Relaxed structures from a DFT study of Ir(MeCp)(chd) adsorbed on Ir(111) precovered with 5.6 CO per nm²

They can include metastable forms and reference structures, such as a clean host or a free molecule. Learned potentials proposed many of the starting structures, and made any amorphous part.

A slab (C21H15Ir151O9), relaxed in rev-vdW-DF2 with the first 100 atoms held:
196
Lattice="13.643 0 0 -6.8215 11.8152 0 0 0 32.5" pbc="T T F"
Ir 1.364 0.788 6
Ir 4.093 0.788 6
Ir 6.821 0.788 6
Ir 9.55 0.788 6
Ir 12.279 0.788 6
Ir 0 3.151 6
Ir 2.729 3.151 6
Ir 5.457 3.151 6
Ir 8.186 3.151 6
Ir 10.914 3.151 6
Ir -1.364 5.514 6
Ir 1.364 5.514 6
Ir 4.093 5.514 6
Ir 6.822 5.514 6
Ir 9.55 5.514 6
Ir -2.729 7.877 6
Ir 0 7.877 6
Ir 2.729 7.877 6
Ir 5.457 7.877 6
Ir 8.186 7.877 6
Ir -4.093 10.24 6
Ir -1.364 10.24 6
Ir 1.364 10.24 6
Ir 4.093 10.24 6
Ir 6.822 10.24 6
Ir 0 0 8.228
Ir 2.729 0 8.228
Ir 5.457 0 8.228
Ir 8.186 0 8.228
Ir 10.914 0 8.228
Ir -1.364 2.363 8.228
Ir 1.364 2.363 8.228
Ir 4.093 2.363 8.228
Ir 6.822 2.363 8.228
Ir 9.55 2.363 8.228
Ir -2.729 4.726 8.228
Ir 0 4.726 8.228
Ir 2.729 4.726 8.228
Ir 5.457 4.726 8.228
Ir 8.186 4.726 8.228
Ir -4.093 7.089 8.228
Ir -1.364 7.089 8.228
Ir 1.364 7.089 8.228
Ir 4.093 7.089 8.228
Ir 6.821 7.089 8.228
Ir -5.457 9.452 8.228
Ir -2.729 9.452 8.228
Ir 0 9.452 8.228
Ir 2.729 9.452 8.228
Ir 5.457 9.452 8.228
Ir 0 1.575 10.456
Ir 2.729 1.575 10.456
Ir 5.457 1.575 10.456
Ir 8.186 1.575 10.456
Ir 10.914 1.575 10.456
Ir -1.364 3.938 10.456
Ir 1.364 3.938 10.456
Ir 4.093 3.938 10.456
Ir 6.822 3.938 10.456
Ir 9.55 3.938 10.456
Ir -2.729 6.301 10.456
Ir 0 6.301 10.456
Ir 2.729 6.301 10.456
Ir 5.457 6.301 10.456
Ir 8.186 6.301 10.456
Ir -4.093 8.665 10.456
Ir -1.364 8.665 10.456
Ir 1.364 8.665 10.456
Ir 4.093 8.665 10.456
Ir 6.821 8.665 10.456
Ir -5.457 11.027 10.456
Ir -2.729 11.027 10.456
Ir 0 11.027 10.456
Ir 2.729 11.027 10.456
Ir 5.457 11.027 10.456
Ir 1.364 0.788 12.684
Ir 4.093 0.788 12.684
Ir 6.821 0.788 12.684
Ir 9.55 0.788 12.684
Ir 12.279 0.788 12.684
Ir 0 3.151 12.684
Ir 2.729 3.151 12.684
Ir 5.457 3.151 12.684
Ir 8.186 3.151 12.684
Ir 10.914 3.151 12.684
Ir -1.364 5.514 12.684
Ir 1.364 5.514 12.684
Ir 4.093 5.514 12.684
Ir 6.822 5.514 12.684
Ir 9.55 5.514 12.684
Ir -2.729 7.877 12.684
Ir 0 7.877 12.684
Ir 2.729 7.877 12.684
Ir 5.457 7.877 12.684
Ir 8.186 7.877 12.684
Ir -4.093 10.24 12.684
Ir -1.364 10.24 12.684
Ir 1.364 10.24 12.684
Ir 4.093 10.24 12.684
Ir 6.822 10.24 12.684
Ir 2.719 0.018 14.908
Ir 5.46 0.009 14.883
Ir 8.191 0.015 14.894
Ir 10.919 0.007 14.899
Ir 1.373 2.365 14.907
Ir 4.085 2.357 14.904
Ir 6.845 2.372 14.937
Ir 9.542 2.382 14.929
Ir 12.274 2.368 14.899
Ir -2.706 4.714 14.929
Ir -0.003 4.737 14.922
Ir 2.723 4.742 14.902
Ir 5.46 4.723 14.899
Ir 8.178 4.708 14.924
Ir -1.357 7.075 14.894
Ir 1.37 7.073 14.921
Ir 4.09 7.085 14.899
Ir 6.821 7.091 14.892
Ir 9.55 7.078 14.892
Ir 0.006 9.447 14.885
Ir 2.735 9.449 14.889
Ir 8.163 9.445 14.909
Ir -2.735 9.453 14.887
Ir 5.467 9.462 14.922
Ir 6.813 11.803 14.903
Ir 4.077 3.935 17.046
Ir 5.455 6.306 17.043
Ir 5.443 1.541 17.061
Ir 0.009 1.558 17.051
Ir 10.922 1.56 17.053
Ir 1.386 3.932 17.056
Ir -2.743 6.348 17.058
Ir 8.196 6.327 17.052
Ir -4.073 8.67 17.063
Ir -1.383 8.698 17.061
Ir 1.369 8.702 17.061
Ir 4.069 8.671 17.061
Ir -5.441 11.023 17.069
Ir -2.72 11.012 17.061
Ir -0.013 11.007 17.057
Ir 2.719 11.001 17.053
Ir 8.182 1.53 17.297
Ir 2.73 1.568 17.327
Ir -1.338 3.905 17.291
Ir 6.771 3.95 17.295
Ir 9.554 3.97 17.273
Ir -0.021 6.34 17.285
Ir 2.751 6.308 17.305
Ir 6.838 8.645 17.299
Ir 5.447 11.047 17.304
C 8.354 1.366 19.125
C -1.114 3.63 19.103
C 6.487 4.003 19.118
C 9.575 4.247 19.099
C 2.918 6.31 19.14
C -0.195 6.542 19.106
C 6.803 8.371 19.12
C 5.378 11.178 19.139
C 2.703 1.63 19.162
H 0.017 9.97 19.747
H 5.268 0.356 19.799
H -3.327 8.291 19.852
H -4.369 10.564 20.012
O -0.967 3.452 20.239
O 9.587 4.441 20.241
O 8.49 1.283 20.272
O 2.691 1.675 20.321
O 6.295 4.019 20.261
O 3.019 6.322 20.294
O -0.324 6.672 20.252
O 6.759 8.167 20.26
O 5.334 11.26 20.294
C -0.288 10.514 20.642
C -1.131 11.674 20.671
C -3.566 8.74 20.823
C -4.189 10.027 20.951
H 0.986 8.243 21.722
H 7.482 10.044 21.805
Ir -2.187 10.086 21.76
C 5.54 0.269 22.038
C 0.084 10.18 21.987
H -2.481 7.262 22.055
C -3.093 8.166 22.051
C -5.138 10.348 22.087
H -5.167 11.44 22.22
H 4.98 1.13 22.392
C 1.021 9.098 22.408
H 2.055 9.481 22.413
C -0.569 11.13 22.846
C -3.345 8.97 23.214
H 0.792 8.741 23.422
C -4.694 9.649 23.39
H 8.21 8.886 23.694
H -0.495 11.148 23.93
H -2.845 8.662 24.136
H -4.633 10.372 24.216
